Relaxed structures: GaAs/Al0.125Ga0.875As0.75P0.25 on GaAs(110)

Each layer is strained to the substrate's lattice, and an alloy is one quasirandom cell.

Bulk Al0.125Ga0.875As0.75P0.25, strained in its (110) plane (2 Al, 12 As, 14 Ga and 4 P atoms), relaxed in r2SCAN+rVV10:
32
Lattice="7.9917 0 0 0 11.302 0 0 0 7.8788" pbc="T T T"
Ga 4.005 0.005 0.985
Ga 7.984 -0.001 0.992
As 2.007 4.259 0.994
As 5.986 4.257 0.991
Ga 3.999 5.705 1.029
Ga 7.99 5.671 0.985
As 2.006 9.882 0.992
As 5.987 9.882 0.992
As 4.002 1.407 2.979
As 7.984 1.405 2.984
Al 1.995 2.81 2.963
Ga 5.994 2.846 3.004
P 4.005 7.076 2.978
As 7.985 7.083 2.976
Ga 2.047 8.456 3.006
Ga 5.947 8.467 2.999
As 2.004 4.26 4.915
P 5.986 4.254 4.917
Ga 4.041 5.649 4.885
Ga 7.944 5.614 4.923
P 2.007 9.88 4.914
P 5.984 9.879 4.916
Ga 3.998 11.221 4.924
Al 7.99 11.206 4.916
Ga 5.988 2.856 6.845
Ga 2.003 8.496 6.841
Ga 5.989 8.506 6.849
As 4.003 1.408 6.87
As 7.985 1.404 6.866
Ga 2.004 2.824 6.886
As 4.004 7.08 6.876
As 7.983 7.084 6.871

A superlattice of the two layers (4 Al, 56 As, 60 Ga and 8 P atoms), relaxed in r2SCAN:
128
Lattice="7.9917 0 0 0 11.302 0 0 0 31.7411" pbc="T T T"
Ga 3.998 0.003 1.008
Ga 7.989 0.009 1.002
As 1.998 4.237 0.998
As 5.994 4.238 0.981
Ga -0.001 5.657 1
Ga 3.996 5.655 0.991
As 1.997 9.893 0.982
As 5.995 9.894 0.996
As 0.001 1.419 3
As 3.995 1.419 3.001
Ga 1.998 2.831 3.001
Ga 5.994 2.83 2.989
As 0.001 7.066 2.998
As 3.995 7.065 2.991
Ga 1.998 8.481 2.987
Ga 5.994 8.477 2.991
Ga 0 0.003 4.994
Ga 3.996 0.003 4.994
As 1.998 4.243 4.997
As 5.994 4.242 4.989
Ga 0 5.654 4.995
Ga 3.995 5.655 4.992
As 1.998 9.891 4.988
As 5.994 9.891 4.99
As 0 1.415 6.992
As 3.996 1.415 6.991
Ga 1.998 2.827 6.991
Ga 5.994 2.828 6.989
As 0 7.067 6.991
As 3.996 7.066 6.991
Ga 1.998 8.479 6.988
Ga 5.994 8.479 6.989
Ga 0 0.002 8.989
Ga 3.996 0.002 8.988
As 1.998 4.241 8.987
As 5.994 4.241 8.988
Ga 0 5.654 8.988
Ga 3.996 5.654 8.991
As 1.998 9.891 8.988
As 5.994 9.891 8.988
As 0 1.417 10.984
As 3.996 1.416 10.982
Ga 1.998 2.828 10.983
Ga 5.994 2.829 10.986
As 0 7.067 10.983
As 3.996 7.066 10.992
Ga 1.998 8.48 10.988
Ga 5.994 8.48 10.986
Ga 0 0.007 12.983
Ga 3.996 0.005 12.978
As 1.997 4.241 12.977
As 5.995 4.24 12.986
Ga 0 5.653 12.978
Ga 3.996 5.652 12.99
As 1.997 9.895 12.985
As 5.995 9.895 12.983
As 0.001 1.419 14.984
As 3.995 1.42 14.972
Ga 2.001 2.839 14.979
Ga 5.991 2.836 14.991
As 0.001 7.069 14.97
As 3.996 7.068 14.989
Ga 2 8.482 14.985
Ga 5.993 8.479 14.978
Ga 4.002 0.002 16.959
As 2.007 4.258 16.977
As 5.986 4.257 16.992
Ga -0.001 5.664 16.966
Ga 3.998 5.701 17.02
As 2.007 9.878 16.993
As 5.986 9.877 16.98
Ga 7.986 11.291 16.973
Al 1.995 2.804 18.941
As 4.002 1.402 18.958
As 7.984 1.399 18.964
Ga 5.994 2.842 18.994
P 4.006 7.074 18.967
As 7.985 7.08 18.958
Ga 2.047 8.452 19
Ga 5.947 8.465 18.989
P 5.986 4.25 20.907
As 2.004 4.254 20.895
Ga 4.042 5.644 20.872
Ga 7.944 5.611 20.906
P 2.006 9.879 20.904
P 5.985 9.878 20.905
Ga 3.997 11.219 20.909
Al 7.99 11.205 20.901
Ga 5.988 2.853 22.833
Ga 2.002 8.495 22.829
Ga 5.99 8.505 22.837
As 4.003 1.405 22.855
As 7.985 1.402 22.851
Ga 2.003 2.822 22.869
As 4.004 7.078 22.86
As 7.984 7.081 22.856
Ga 7.99 5.668 24.85
Ga 4.004 0.004 24.851
As 2.007 4.254 24.86
As 5.986 4.254 24.857
Ga 3.999 5.702 24.89
As 2.005 9.881 24.858
As 5.987 9.881 24.859
Ga 7.984 11.3 24.858
As 4.001 1.405 26.848
Al 1.995 2.807 26.831
P 4.004 7.074 26.837
As 7.985 7.079 26.843
As 7.985 1.402 26.852
Ga 5.994 2.844 26.868
Ga 2.047 8.453 26.869
Ga 5.947 8.463 26.864
Ga 4.041 5.648 28.744
As 2.004 4.256 28.786
P 5.985 4.252 28.78
Ga 7.944 5.612 28.793
P 2.007 9.876 28.777
P 5.984 9.874 28.782
Ga 3.997 11.217 28.794
Al 7.989 11.2 28.782
As 4.004 1.399 30.745
As 7.983 1.397 30.729
Ga 5.991 2.845 30.701
As 4.005 7.076 30.732
As 7.983 7.079 30.747
Ga 2.001 8.491 30.702
Ga 5.991 8.505 30.718
Ga 2.001 2.809 30.752
